Relaxed structures: Ag(001) on W2C(101) (ζ-Fe2N structure)

The metal film is strained to fit the substrate, and the learned potential PET-MAD placed it. DFT then relaxed the substrate's upper half and the film's two nearest planes, with the rest of the film rigid.

The substrate's slab alone (24 C and 48 W atoms), relaxed in r2SCAN+rVV10:
72
Lattice="0 6.0644 0 -14.0252 0 0 0 0 28.302" pbc="T T F"
C -11.891 3.778 5.5
C -4.879 3.778 5.5
C -8.389 2.243 5.685
C -1.377 2.243 5.685
W -13.385 2.267 5.741
W -6.372 2.267 5.741
C -8.369 5.298 5.712
C -1.356 5.298 5.712
W -13.352 5.299 5.763
W -6.339 5.299 5.763
W -10.374 2.391 6.168
W -3.362 2.391 6.168
W -10.357 5.159 6.175
W -3.344 5.159 6.175
W -8.21 0.743 7.227
W -1.197 0.743 7.227
W -8.213 3.766 7.194
W -1.201 3.766 7.194
C -10.305 0.749 7.456
C -3.292 0.749 7.456
W -12.389 0.762 7.699
W -5.376 0.762 7.699
W -12.371 3.75 7.8
W -5.358 3.75 7.8
W -10.127 2.262 8.934
W -3.115 2.262 8.934
W -10.125 5.309 8.939
W -3.112 5.309 8.939
C -8.67 3.768 9.223
C -1.658 3.768 9.223
C -12.187 5.33 9.216
C -5.175 5.33 9.216
W -7.198 2.287 9.523
W -0.185 2.287 9.523
W -7.24 5.319 9.477
W -0.227 5.319 9.477
W -11.998 0.725 10.721
W -4.985 0.725 10.721
W -12.057 3.762 10.669
W -5.045 3.762 10.669
C -7.085 0.752 10.94
C -0.072 0.752 10.94
C -10.606 2.277 11.042
C -3.594 2.277 11.042
W -9.167 0.751 11.243
W -2.155 0.751 11.243
W -9.177 3.802 11.261
W -2.165 3.802 11.261
W -14.02 2.272 12.439
W -7.007 2.272 12.439
W -13.95 5.372 12.475
W -6.937 5.372 12.475
C -12.547 3.796 12.693
C -5.534 3.796 12.693
C -9.011 5.338 12.739
C -1.998 5.338 12.739
W -11.081 5.345 12.958
W -4.069 5.345 12.958
W -11.049 2.352 13.104
W -4.036 2.352 13.104
W -8.779 3.611 13.938
W -1.766 3.611 13.938
W -8.951 0.864 14.107
W -1.939 0.864 14.107
W -12.965 0.707 14.482
C -10.934 0.705 14.535
W -5.953 0.707 14.482
C -3.921 0.705 14.535
W -13.195 3.788 14.582
W -6.182 3.788 14.582
C -7.448 2.168 14.834
C -0.436 2.168 14.834

The strained film alone (40 Ag atoms), relaxed in r2SCAN+rVV10:
40
Lattice="0 6.0644 0 -14.0252 0 0 0 0 28.302" pbc="T T F"
Ag -13.333 2.64 17.141
Ag -10.528 2.64 17.141
Ag -7.723 2.64 17.141
Ag -4.917 2.64 17.141
Ag -2.112 2.64 17.141
Ag -13.333 5.672 17.141
Ag -10.528 5.672 17.141
Ag -7.723 5.672 17.141
Ag -4.917 5.672 17.141
Ag -2.112 5.672 17.141
Ag -11.93 1.124 19.119
Ag -9.125 1.124 19.119
Ag -6.32 1.124 19.119
Ag -3.514 1.124 19.119
Ag -0.709 1.124 19.119
Ag -11.93 4.156 19.119
Ag -9.125 4.156 19.119
Ag -6.32 4.156 19.119
Ag -3.514 4.156 19.119
Ag -0.709 4.156 19.119
Ag -13.33 2.641 21.14
Ag -10.525 2.641 21.14
Ag -7.72 2.641 21.14
Ag -4.915 2.641 21.14
Ag -2.11 2.641 21.14
Ag -13.33 5.673 21.14
Ag -10.525 5.673 21.14
Ag -7.72 5.673 21.14
Ag -4.915 5.673 21.14
Ag -2.11 5.673 21.14
Ag -11.928 1.125 23.178
Ag -9.123 1.125 23.178
Ag -6.318 1.125 23.178
Ag -3.513 1.125 23.178
Ag -0.708 1.125 23.178
Ag -11.928 4.157 23.178
Ag -9.123 4.157 23.178
Ag -6.318 4.157 23.178
Ag -3.513 4.157 23.178
Ag -0.708 4.157 23.178
